Relaxed structures: amorphous Hf75Zr19Si6 oxynitride with 46% N

A learned potential made each cell by melting and quenching, and DFT then relaxed it at 0 K.

A cell of the glass, with its volume free (Hf28N28O32Si2Zr7), relaxed in r2SCAN+rVV10:
97
Lattice="10.7482 0 0 0 10.7482 0 0 0 10.7482" pbc="T T T"
O 8.942 1.186 0.41
Hf 3.22 4.773 0.361
O 2.881 10.123 0.405
O 0.097 8.81 0.543
N 2.564 6.946 0.638
O 8.237 9.208 0.566
Si 6.067 6.264 0.772
Zr 10.671 2.643 1.003
Hf 8.739 5.225 1.009
Zr 6.253 9.416 1.098
O 0.591 0.635 1.215
N 5.606 0.639 1.243
O 1.054 4.581 1.178
Hf 0.567 6.908 1.251
Zr 7.32 2.177 1.37
N 5.202 7.611 1.413
Hf 9.701 10.199 1.622
O 6.756 5.337 1.976
Hf 2.334 0.283 2.245
N 8.761 3.467 2.174
N 3.517 5.055 2.445
N 9.648 6.259 2.48
Hf 3.43 7.206 2.53
O 2.563 9.109 2.871
O 0.562 2.826 2.993
O 8.881 0.689 3.076
N 3.492 1.816 3.074
N 6.342 2.688 3.191
O 1.41 6.715 3.189
O 9.719 8.957 3.256
N 6.473 9.655 3.295
Hf 5.323 0.903 3.375
Hf 1.481 4.621 3.384
Hf 4.539 3.77 3.647
Hf 7.656 4.325 3.76
N 1.186 0.404 3.974
Hf 10.051 6.934 4.368
Hf 8.259 9.95 4.43
Hf 10.314 1.732 4.463
O 4.076 7.493 4.491
O 5.743 5.067 4.642
N 3.897 10.492 4.831
N 2.937 3.977 4.915
Hf 5.321 9.118 4.935
Zr 1.962 9.538 4.916
O 8.685 3.03 5.047
N 0.339 5.142 5.062
Zr 2.794 1.646 5.216
N 8.435 5.769 5.205
O 4.918 2.167 5.405
O 9.556 0.245 5.72
O 0.768 8.057 5.728
O 8.72 8.324 5.668
N 0.737 2.569 5.917
N 6.714 10.461 5.911
Hf 4.623 6.185 5.98
Hf 9.536 4.388 6.315
O 1.797 0.112 6.51
Hf 1.846 4.425 6.54
N 5.651 7.913 6.637
Zr 6.247 1.551 6.843
O 2.811 6.217 6.775
Hf 7.546 6.895 6.797
O 5.864 5.479 7.421
Zr 9.178 9.835 7.446
O 0.242 5.533 7.541
O 2.66 2.739 7.638
Hf 1.18 7.404 7.592
Hf 0.868 1.52 7.758
O 7.203 3.034 7.891
O 9.905 3.027 7.945
O 8.404 5.454 8.002
Hf 6.163 9.556 8.054
O 5.012 0.713 8.16
N 7.684 0.36 8.312
N 7.845 8.362 8.254
N 10.517 8.559 8.54
O 10.306 0.363 8.746
N 2.516 8.365 8.787
O 2.344 0.551 9.023
Hf 8.583 1.961 9.147
Hf 6.702 4.761 9.068
N 2.23 4.776 9.217
Si 2.505 3.051 9.308
Hf 0.129 4.603 9.357
Hf 1.291 9.726 9.702
N 0.913 2.6 9.803
Hf 8.99 7.838 9.91
N 5.275 9.358 9.907
Hf 4.174 0.634 10.07
Hf 3.955 7.692 10.094
N 4.973 5.657 10.301
N 3.715 2.695 10.44
O 6.97 3.103 10.38
O 9.396 3.707 10.432
N 10.2 6.242 10.423
N 7.454 6.377 10.483

A cell of the glass, with its volume free (Hf28N28O34Si3Zr7), relaxed in r2SCAN+rVV10:
100
Lattice="10.8801 0 0 0 10.8801 0 0 0 10.8801" pbc="T T T"
N 4.411 5.844 0.038
Hf 4.312 7.865 0.199
O 7.5 10.254 0.219
O 9.91 0.529 0.304
Zr 2.821 4.246 0.307
Hf 0.648 1.76 0.395
Hf 8.005 5.911 0.36
N 9.563 7.456 0.442
O 1.787 10.862 0.677
O 6.48 7.362 0.845
O 5.087 9.711 0.821
Si 5.975 2.984 0.857
N 1.123 5.529 0.9
Zr 3.667 0.55 1.206
N 2.429 2.408 1.386
N 6.796 4.362 1.539
O 9.188 9.521 1.88
N 3.529 7.575 2.033
O 0.869 8.039 1.988
Hf 8.907 0.662 2.063
N 5.136 2.102 2.096
Zr 6.961 9.1 2.067
N 9.924 2.486 2.291
O 8.874 5.787 2.324
Zr 5.224 6.01 2.26
N 3.403 4.872 2.418
Hf 9.796 7.588 2.545
Hf 1.944 6.378 2.715
O 7.073 0.18 2.777
Hf 8.504 3.957 3.009
Hf 3.481 3.017 3.081
O 4.225 10.736 3.105
N 5.755 7.946 3.239
Hf 3.915 8.822 3.822
N 8.303 8.346 3.853
O 9.731 0.341 3.951
Zr 5.711 1.166 4.126
N 0.089 6.637 4.103
O 7.213 2.87 4.187
Hf 0.007 2.037 4.254
O 5.445 5.576 4.374
N 2.077 2.268 4.512
O 2.731 7.175 4.532
O 10.022 3.766 4.616
O 2.041 9.754 4.575
O 8.058 5.418 4.834
Hf 6.795 7.277 4.887
N 4.655 2.932 5.054
Hf 8.695 9.795 5.227
Hf 0.954 8.143 5.25
O 6.978 0.175 5.442
O 4.348 0.251 5.634
Hf 6.413 4.118 5.644
Hf 10.05 5.511 5.589
N 4.796 8.358 5.657
Si 3.044 3.135 5.79
Hf 2.331 0.357 5.95
N 2.694 4.759 6.032
Hf 4.078 6.422 6.03
O 0.234 1.282 6.21
N 10.343 9.118 6.228
N 7.332 8.65 6.379
O 6.04 5.975 6.725
O 0.836 6.824 6.748
Hf 5.708 9.942 6.679
O 7.841 3.732 7.093
N 2.654 2.161 7.194
O 10.819 4.278 7.217
O 9.027 6.435 7.225
O 2.399 10.048 7.505
Hf 1.912 5.347 7.9
Hf 0.327 2.317 7.951
O 5.57 3.445 8.008
N 3.637 6.467 8.023
Hf 10.325 8.015 7.997
Hf 7.183 7.496 8.11
N 6.115 0.782 8.154
Hf 9.03 4.77 8.479
Hf 7.262 2.356 8.625
O 9.308 2.421 8.602
Zr 4.095 2.146 8.68
O 5.654 8.864 8.7
N 8.564 8.638 8.897
O 3.193 4.101 9.03
Hf 4.99 5.242 9.039
O 0.935 1.001 9.31
N 7.17 5.675 9.266
N 0.33 6.146 9.26
Hf 2.045 10.201 9.464
N 0.258 9.112 9.563
Zr 5.945 10.513 9.875
N 3.954 0.485 9.951
N 0.944 3.454 10.023
O 2.631 8.392 10.235
N 9.353 4.576 10.496
Si 0.127 4.881 10.497
O 4.787 3.292 10.596
Hf 9.343 9.435 10.593
O 6.947 2.094 10.669
Hf 0.818 7.518 10.854

A cell of the glass, with its volume free (Hf28N28O32Si2Zr7), relaxed in r2SCAN+rVV10:
97
Lattice="10.7623 0 0 0 10.7623 0 0 0 10.7623" pbc="T T T"
O 4.687 6.874 0.049
Hf 8.725 7.144 0.056
N 2.491 9.266 0.157
O 7.686 9.076 0.477
N 9.431 1.417 0.685
Hf 0.975 5.855 0.682
N 10.593 8.056 0.652
Hf 5.73 5.289 0.781
O 1.332 0.982 0.865
Zr 9.403 3.603 0.89
O 3.66 1.971 1.214
N 0.78 3.781 1.4
Hf 5.693 8.335 1.443
Zr 7.833 0.191 1.51
N 7.021 6.814 1.462
O 7.484 4.123 1.58
O 9.667 5.671 1.622
Hf 2.771 10.626 1.619
O 4.311 4.673 2.008
O 1.582 6.742 2.35
Hf 10.713 1.022 2.388
N 6.525 1.459 2.591
O 4.181 7.951 2.686
Zr 10.705 8.58 2.671
O 6.532 9.644 2.807
N 9.343 10.27 2.836
N 1.311 10.134 2.941
O 9.434 2.715 3.003
Hf 3.366 3.236 2.991
Hf 8.174 5.971 2.962
Hf 7.403 3.041 3.418
O 3.765 0.266 3.504
Hf 0.364 3.98 3.612
N 9.025 7.661 3.626
N 1.452 2.082 3.723
O 6.588 5.004 3.82
Zr 2.964 6.983 3.899
Zr 5.64 0.362 4.144
N 2.294 4.679 4.251
O 4.702 2.899 4.364
N 9.467 5.079 4.405
O 0.816 7.784 4.536
Hf 7.888 9.165 4.458
Hf 2.058 0.357 4.762
O 7.832 0.297 5.041
O 5.922 9.07 5.151
O 4.57 6.447 5.324
N 2.963 8.703 5.342
N 7.26 2.983 5.445
Hf 5.556 4.591 5.549
Hf 9.908 6.892 5.473
O 0.119 3.357 5.724
Si 1.387 8.621 5.947
Hf 2.098 3.526 6.042
O 5.499 0.706 6.205
Hf 9.001 4.033 6.16
N 8.525 8.219 6.232
N 0.761 10.197 6.266
N 2.563 1.503 6.442
Hf 4.634 8.204 6.463
Hf 7.432 1.298 6.716
N 4.105 3.844 6.983
N 0.543 7.629 7.019
N 6.795 5.127 7.079
N 9.462 5.704 7.219
Hf 4.354 1.874 7.371
O 8.774 2.619 7.618
O 1.795 4.817 7.589
Hf 9.842 9.316 7.649
Hf 7.604 6.986 7.747
O 3.363 9.602 7.995
N 8.444 0.043 8.138
Hf 1.819 0.286 8.146
O 3.838 6.837 8.059
N 6.025 8.375 8.128
O 6.212 2.106 8.325
Hf 0.41 6.048 8.288
Hf 3.679 4.99 8.664
Hf 7.094 4.018 8.772
N 0.714 1.976 9.007
N 8.748 8.152 9.027
N 0.392 9.852 9.16
Hf 9.535 1.486 9.306
N 3.484 1.565 9.259
Zr 7.076 9.653 9.343
Hf 3.83 8.36 9.57
O 7.434 5.822 9.705
O 1.595 7.252 9.691
O 8.637 3.291 9.867
N 5.295 4.001 9.925
O 10.215 5.628 10.042
O 2.316 4.663 10.177
Si 0.97 8.745 10.326
Zr 5.14 1.933 10.446
O 6.802 0.773 10.468
Hf 1.892 2.604 10.519
O 5.142 9.548 10.641

A cell of the glass, with its volume free (Hf29N28O34Si2Zr7), relaxed in r2SCAN+rVV10:
100
Lattice="10.7588 0 0 0 10.7588 0 0 0 10.7588" pbc="T T T"
Hf 5.87 8.549 0.07
O 8.212 2.135 0.18
N 0.462 2.418 0.21
O 9.008 5.211 0.305
Zr 10.698 6.475 0.268
N 7.47 9.893 0.381
O 5.794 2.165 0.679
Hf 3.902 1.229 0.779
Hf 5.091 4.224 0.794
Hf 3.061 6.856 0.768
O 9.593 8.348 0.783
N 2.402 10.57 0.848
Hf 0.537 9.61 0.872
N 1.452 5.374 1.263
O 6.787 7.054 1.484
N 3.355 3.134 1.562
O 4.454 8.471 1.639
O 4.311 5.657 2.035
Hf 7.449 2.457 2.121
N 10.079 0.049 2.164
Zr 10.698 2.02 2.185
Hf 8.352 5.405 2.24
Hf 8.398 9.626 2.214
N 6.472 4.262 2.438
O 10.057 6.512 2.446
N 9.243 3.466 2.558
N 0.99 8.983 2.819
O 4.388 0.591 2.875
Hf 2.535 4.708 2.921
Zr 2.903 9.445 2.888
N 7.43 0.621 3.039
O 2.629 7.095 3.033
Zr 5.4 7.179 2.956
N 1.459 2.76 3.462
O 6.878 8.714 3.465
Hf 0.674 7.182 3.837
Hf 3.196 1.949 4.054
O 9.418 8.734 4.091
Hf 5.814 10.323 4.089
O 7.943 5.783 4.201
O 4.441 8.706 4.191
N 2.173 0.055 4.439
Hf 0.11 10.253 4.357
N 9.916 1.433 4.498
N 3.95 3.985 4.515
N 1.159 5.238 4.453
Hf 6.095 4.367 4.626
Si 8.196 1.254 4.689
Hf 10.67 3.479 4.815
O 5.721 6.529 4.838
N 7.083 2.584 4.86
Zr 8.157 7.542 5.204
O 7.497 10.536 5.226
O 1.005 8.488 5.455
O 9.198 4.092 6.002
Hf 2.633 4.773 5.987
O 3.446 1.731 6.099
O 3.424 6.537 6.201
Hf 4.995 7.852 6.198
N 4.91 10.12 6.187
O 9.78 6.885 6.316
Zr 2.874 10.367 6.385
O 8.443 1.25 6.615
O 0.907 3.729 6.585
O 6.446 4.653 6.704
N 6.992 8.343 6.675
O 10.433 10.242 6.803
Hf 7.67 3.135 7.068
Hf 6.787 10.455 7.069
Hf 0.583 8.195 7.433
Zr 10.305 5.168 7.469
O 1.367 6.254 7.589
Si 9.511 0.55 7.731
O 3.559 4.13 7.713
N 2.605 8.686 7.757
O 5.224 6.661 7.86
Hf 4.073 2.223 7.977
N 6.118 1.743 8.123
O 2.642 0.553 8.227
N 10.143 1.945 8.476
N 8.551 4.457 8.455
Hf 3.341 6.433 8.459
Hf 6.907 5.824 8.593
N 8.209 10.551 8.627
O 9.999 7.352 8.918
Hf 0.971 1.143 9.42
O 0.374 4.764 9.542
O 7.219 7.624 9.541
N 0.093 10.093 9.571
Hf 8.849 8.908 9.708
Hf 3.021 9.441 9.679
O 3.132 2.269 9.844
N 4.15 7.799 9.926
Hf 6.776 0.839 10.03
O 6.182 4.728 9.967
Hf 9.516 3.421 10.053
N 3.495 5.265 10.196
N 4.924 10.509 10.17
Hf 2.006 3.936 10.673
N 1.523 7.918 10.706

A cell of the glass, with its volume free (Hf27N28O32Si2Zr8), relaxed in r2SCAN+rVV10:
97
Lattice="10.6723 0 0 0 10.6723 0 0 0 10.6723" pbc="T T T"
Hf 4.912 7.371 0.07
Hf 7.238 4.213 0.216
N 3.57 0.898 0.451
O 0.607 1.989 0.561
O 8.188 2.416 0.629
O 0.89 6.353 0.948
N 6.44 8.554 0.939
N 6.004 5.84 1.038
Hf 1.705 8.319 0.986
N 2.69 4.264 1.113
O 9.044 4.656 1.12
O 8.852 7.292 1.08
N 5.726 3.061 1.17
Hf 5.253 10.245 1.212
N 3.683 8.567 1.446
Hf 2.406 2.186 1.565
Zr 9.66 2.615 1.936
Hf 4.615 4.655 2.038
O 6.739 0.559 2.39
Zr 7.267 7.084 2.39
N 0.615 9.04 2.535
Hf 1.634 5.371 2.678
O 9.872 0.877 2.819
O 0.584 3.571 2.906
O 3.924 2.703 3.042
N 3.5 6.11 3.037
Hf 6.37 2.418 3.12
O 8.389 8.933 3.094
N 1.74 1.078 3.192
O 4.893 10.065 3.284
Si 0.462 10.582 3.282
O 8.251 3.186 3.437
Zr 3.868 8.199 3.697
O 8.651 6.429 3.849
N 5.999 4.522 3.856
N 6.039 7.884 4.025
Hf 6.949 9.913 3.998
O 0.803 6.686 4.073
Hf 3.58 0.765 4.195
Hf 9.986 8.157 4.223
O 2.174 4.488 4.666
O 5.397 1.636 4.821
Hf 0.99 2.767 4.847
Hf 7.994 4.761 4.824
N 2.894 9.604 4.896
N 0.037 10.106 4.918
O 7.715 0.859 4.984
Zr 4.276 4.725 5.04
O 10.086 4.52 5.448
N 2.503 1.663 5.702
N 4.286 6.644 5.734
Si 5.884 7.373 5.655
O 8.346 8.986 5.746
Hf 0.975 5.784 5.921
O 10.264 1.939 6.103
Hf 9.139 0.211 6.253
N 7.12 6.294 6.32
Hf 1.637 10.461 6.325
N 10.322 7.32 6.453
Zr 6.373 2.081 6.597
N 7.849 3.636 6.647
N 5.598 8.698 6.686
N 4.887 3.773 6.779
O 1.277 3.809 6.913
Hf 8.395 7.652 7.3
Zr 9.878 3.544 7.446
Hf 3.087 2.521 7.497
N 7.53 0.632 7.616
O 1.993 6.439 7.592
O 10.519 9.998 7.64
Zr 3.878 7.547 7.661
N 2.491 9.102 7.675
Hf 6.384 4.876 7.879
N 4.584 1.069 7.999
Hf 0.677 8.099 8.105
Hf 5.978 10.035 8.167
N 1.821 1.108 8.344
O 9.712 2.114 8.784
O 5.194 6.291 8.818
O 7.37 8.61 8.777
N 6.583 3.175 9.15
N 9.729 7.688 9.249
Zr 3.102 10.468 9.197
O 3.408 3.591 9.259
O 0.292 4.756 9.288
O 8.065 5.41 9.256
O 4.615 8.909 9.315
Hf 7.903 1.329 9.616
Hf 0.228 0.707 9.698
Hf 2.196 5.04 9.942
O 2.898 6.926 10.034
Hf 4.972 2.203 10.073
N 6.162 0.432 10.183
O 1.351 9.602 10.153
Hf 9.749 5.983 10.432
N 9.183 10.595 10.378
Hf 8.315 8.824 10.527

A cell of the glass, with its volume free (Hf29N28O34Si2Zr7), relaxed in r2SCAN+rVV10:
100
Lattice="10.8021 0 0 0 10.8021 0 0 0 10.8021" pbc="T T T"
O 0.135 10.677 0.037
N 7.33 0.421 0.096
Zr 6.351 5.21 0.315
N 8.803 8.802 0.292
O 2.324 1.736 0.393
N 1.728 4.52 0.734
O 0.267 7.56 0.723
Hf 2.202 6.466 0.936
Hf 6.831 9.376 0.852
Hf 3.682 10.647 0.879
Zr 9.004 3.601 0.976
N 2.939 8.612 0.958
Hf 6.321 2.063 1.051
N 5.016 3.788 1.246
N 4.329 6.445 1.328
Hf 0.646 1.24 1.602
O 4.638 1.292 1.947
N 7.257 4.907 2.123
O 5.174 9.626 2.129
Hf 9.715 8.64 2.206
N 8.11 2.186 2.364
N 2.197 0.099 2.459
Hf 4.177 8.011 2.735
N 7.949 9.558 2.73
O 9.966 4.36 2.775
O 1.872 6.386 2.831
O 10.364 10.646 2.75
Hf 5.065 5.059 2.974
Hf 1.223 4.418 3.073
O 1.12 2.409 3.154
O 6.049 7.28 3.203
O 3.277 3.854 3.293
Zr 3.259 1.771 3.403
O 8.876 7.183 3.421
O 0.38 8.224 3.667
Zr 8.13 3.914 3.829
Hf 8.569 0.485 3.868
O 3.997 6.365 4.16
O 2.941 8.822 4.209
Hf 1.205 10.082 4.201
Hf 7.29 8.319 4.269
O 5.057 1.555 4.476
O 6.149 4.182 4.567
Hf 2.222 6.986 4.817
O 8.548 2.197 5.008
N 0.916 5.318 5.025
Hf 10.044 6.799 5.012
O 6.934 10.3 4.955
N 2.714 0.554 5.157
N 9.996 10.706 5.384
O 8.952 5.085 5.57
Zr 4.986 10.618 5.628
Hf 5.253 2.929 5.936
O 5.764 8.018 5.95
O 0.795 2.241 6.073
N 8.567 7.898 6.057
N 0.695 8.14 6.126
N 3.23 3.276 6.207
Si 2.367 1.733 6.3
Hf 1.185 4.124 6.777
N 3.165 6.663 6.769
Hf 9.493 1.692 6.868
Si 4.388 7.874 6.937
Hf 10.01 9.361 6.935
N 5.426 1.142 7.117
O 7.851 3.152 7.225
N 3.993 9.471 7.182
Hf 8.952 4.743 7.555
Hf 7.198 7.805 7.558
O 5.579 3.927 7.712
O 2.478 1.249 7.864
N 0.066 5.69 7.936
Hf 1.322 7.22 7.865
N 10.404 3.216 8.039
Hf 3.96 5.02 7.993
N 10.492 0.269 8.174
O 5.206 7.175 8.239
O 8.073 0.949 8.254
O 8.308 9.094 8.476
O 8.04 6.296 8.558
Zr 4.24 0.148 8.664
Hf 6.64 2.297 8.742
N 2.302 4.091 8.741
N 0.048 8.426 8.908
Hf 0.975 1.278 9.29
O 2.492 7.245 9.621
Hf 0.474 4.312 9.808
O 2.47 10.522 9.784
Zr 8.965 10.632 9.808
N 4.886 1.853 9.936
O 4.538 5.182 9.866
Hf 9.449 7.305 9.919
N 5.032 9.668 10.188
Hf 4.523 7.693 10.308
N 7.35 3.448 10.402
Hf 1.313 9.018 10.458
O 9.665 5.349 10.593
Hf 3.546 3.383 10.7
N 10.547 2.521 10.757
O 6.501 7.364 10.751
